Relaxed structures: P-6m2 WC(11-20) on Pbcn Mo2C(010)

5 cells of WC(11-20) on 3 of Mo2C(010), with [1-100] along [001]; the film is strained by +3.5% and +0.0% in the plane and −0.9% along its normal. The learned potential PET-MAD placed the film on the substrate, for up to three pairs of terminations. DFT then relaxed up to 6 Å on each side of the interface, with the rest of the substrate held and the rest of the film rigid, and the same atoms of each slab alone.

The strained slab of P-6m2 WC(11-20) alone (40 C and 40 W atoms), relaxed in r2SCAN+rVV10:
80
Lattice="0 5.2073 0 -14.1628 0 0 0 0 23.04" pbc="T T F"
W -12.654 3.315 6.603
W -9.821 3.315 6.603
W -6.989 3.315 6.603
W -4.156 3.315 6.603
W -1.324 3.315 6.603
C -14.07 1.841 6.656
C -11.238 1.841 6.656
C -8.405 1.841 6.656
C -5.573 1.841 6.656
C -2.74 1.841 6.656
W -12.654 0.832 7.914
W -9.821 0.832 7.914
W -6.989 0.832 7.914
W -4.156 0.832 7.914
W -1.324 0.832 7.914
C -14.07 4.332 7.907
C -11.238 4.332 7.907
C -8.405 4.332 7.907
C -5.573 4.332 7.907
C -2.74 4.332 7.907
C -14.07 1.704 9.37
C -11.238 1.704 9.37
C -8.405 1.704 9.37
C -5.573 1.704 9.37
C -2.74 1.704 9.37
W -12.654 3.437 9.366
W -9.821 3.437 9.366
W -6.989 3.437 9.366
W -4.156 3.437 9.366
W -1.324 3.437 9.366
W -12.654 0.824 10.799
W -9.822 0.824 10.799
W -6.989 0.824 10.799
W -4.157 0.824 10.799
W -1.324 0.824 10.799
C -14.07 4.309 10.812
C -11.238 4.309 10.812
C -8.405 4.309 10.812
C -5.572 4.309 10.812
C -2.74 4.309 10.812
C -14.072 1.699 12.245
C -11.24 1.699 12.245
C -8.407 1.699 12.245
C -5.575 1.699 12.245
C -2.742 1.699 12.245
W -12.653 3.43 12.249
W -9.82 3.43 12.249
W -6.988 3.43 12.249
W -4.155 3.43 12.249
W -1.323 3.43 12.249
W -12.654 0.841 13.675
W -9.822 0.841 13.675
W -6.989 0.841 13.675
W -4.156 0.841 13.675
W -1.324 0.841 13.675
C -14.072 4.303 13.679
C -11.239 4.303 13.679
C -8.407 4.303 13.679
C -5.574 4.303 13.679
C -2.741 4.303 13.679
C -14.071 1.718 15.136
C -11.238 1.718 15.136
C -8.406 1.718 15.136
C -5.573 1.718 15.136
C -2.741 1.718 15.136
W -12.653 3.434 15.17
W -9.82 3.434 15.17
W -6.988 3.434 15.17
W -4.155 3.434 15.17
W -1.323 3.434 15.17
W -12.655 0.7 16.422
W -9.822 0.7 16.422
W -6.989 0.7 16.422
W -4.157 0.7 16.422
W -1.324 0.7 16.422
C -14.07 4.438 16.419
C -11.237 4.438 16.419
C -8.405 4.438 16.419
C -5.572 4.438 16.419
C -2.739 4.438 16.419

The interface (64 C, 48 Mo and 40 W atoms), relaxed in r2SCAN+rVV10:
152
Lattice="0 5.2073 0 -14.1628 0 0 0 0 35.84" pbc="T T F"
C -11.804 3.9 6.809
C -7.083 3.9 6.809
C -2.362 3.9 6.809
Mo -10.554 0.239 7.142
Mo -5.833 0.239 7.142
Mo -1.112 0.239 7.142
Mo -13.056 2.352 7.144
Mo -8.335 2.352 7.144
Mo -3.614 2.352 7.144
C -11.803 1.297 8.34
C -7.082 1.297 8.34
C -2.361 1.297 8.34
Mo -10.54 3.008 8.356
Mo -5.819 3.008 8.356
Mo -1.098 3.008 8.356
Mo -13.065 4.793 8.355
Mo -8.344 4.793 8.355
Mo -3.623 4.793 8.355
Mo -10.654 0.425 9.932
Mo -5.933 0.425 9.932
Mo -1.212 0.425 9.932
Mo -12.952 2.175 9.931
Mo -8.231 2.175 9.931
Mo -3.511 2.175 9.931
C -9.442 3.903 9.94
C -4.721 3.903 9.94
C 0 3.903 9.94
C -9.442 1.301 11.4
C -4.721 1.301 11.4
C 0 1.301 11.4
Mo -10.65 3.016 11.398
Mo -5.929 3.016 11.398
Mo -1.208 3.016 11.398
Mo -12.957 4.793 11.4
Mo -8.236 4.793 11.4
Mo -3.515 4.793 11.4
Mo -10.584 0.414 12.93
Mo -1.17 0.407 12.937
Mo -13.01 2.196 12.922
C -11.78 3.908 12.931
C -7.061 3.912 12.944
C -2.382 3.893 12.94
Mo -5.876 0.434 12.972
Mo -8.284 2.205 12.952
Mo -3.597 2.185 12.99
Mo -13.061 4.823 14.295
Mo -8.315 4.818 14.343
C -11.767 1.293 14.383
C -2.344 1.288 14.438
Mo -10.572 3.034 14.42
Mo -1.158 2.995 14.373
C -7.082 1.33 14.461
Mo -5.862 3.053 14.461
Mo -3.556 4.765 14.47
Mo -12.949 2.237 15.837
Mo -10.637 0.456 15.948
C -9.482 3.905 15.948
C -0.092 3.907 15.903
Mo -5.878 0.53 15.989
Mo -1.196 0.476 16.024
Mo -3.546 2.086 16.017
Mo -8.28 2.151 16.035
C -4.769 3.934 15.988
Mo -12.838 4.781 17.078
Mo -8.089 4.787 17.162
C -13.864 1.358 17.36
Mo -3.213 4.29 17.399
C -9.596 1.285 17.52
Mo -1.01 3.021 17.547
C -4.65 1.43 17.575
Mo -10.592 3.188 17.604
Mo -5.907 3.294 17.624
W -11.418 0.805 19.085
W -5.875 0.798 19.108
W -3.039 0.949 19.105
C -4.475 4.343 19.113
C -12.921 4.4 19.145
C -7.243 4.364 19.123
C -1.68 4.43 19.123
W -0.24 0.797 19.184
C -10.104 4.375 19.224
W -8.647 0.84 19.285
C -12.923 1.696 20.481
C -4.445 1.724 20.535
C -1.635 1.764 20.547
W -11.524 3.448 20.522
W -8.688 3.468 20.546
W -5.86 3.45 20.521
W -3.031 3.494 20.504
W -0.202 3.454 20.481
C -10.106 1.743 20.598
C -7.243 1.763 20.571
W -11.525 0.848 21.979
W -8.689 0.849 22.032
W -5.852 0.852 21.989
W -3.026 0.865 21.977
W -0.193 0.85 21.987
C -12.947 4.323 21.956
C -10.11 4.328 21.989
C -7.271 4.332 21.984
C -4.437 4.33 21.966
C -1.611 4.339 21.959
C -12.941 1.729 23.419
C -10.114 1.733 23.436
C -7.264 1.733 23.436
C -4.439 1.732 23.425
C -1.609 1.733 23.423
W -11.527 3.454 23.412
W -8.69 3.455 23.422
W -5.854 3.455 23.416
W -3.023 3.461 23.408
W -0.194 3.457 23.402
W -11.521 0.85 24.864
W -8.689 0.85 24.864
W -5.856 0.85 24.864
W -3.024 0.85 24.864
W -0.191 0.85 24.864
C -12.941 4.326 24.86
C -10.108 4.326 24.86
C -7.276 4.326 24.86
C -4.443 4.326 24.86
C -1.611 4.326 24.86
C -12.94 1.723 26.294
C -10.108 1.723 26.294
C -7.275 1.723 26.294
C -4.443 1.723 26.294
C -1.61 1.723 26.294
W -11.523 3.469 26.29
W -8.69 3.469 26.29
W -5.857 3.469 26.29
W -3.025 3.469 26.29
W -0.192 3.469 26.29
W -11.522 0.854 27.785
W -8.689 0.854 27.785
W -5.856 0.854 27.785
W -3.024 0.854 27.785
W -0.191 0.854 27.785
C -12.939 4.345 27.751
C -10.107 4.345 27.751
C -7.274 4.345 27.751
C -4.442 4.345 27.751
C -1.609 4.345 27.751
C -12.938 1.858 29.034
C -10.106 1.858 29.034
C -7.273 1.858 29.034
C -4.441 1.858 29.034
C -1.608 1.858 29.034
W -11.523 3.327 29.037
W -8.691 3.327 29.037
W -5.858 3.327 29.037
W -3.025 3.327 29.037
W -0.193 3.327 29.037
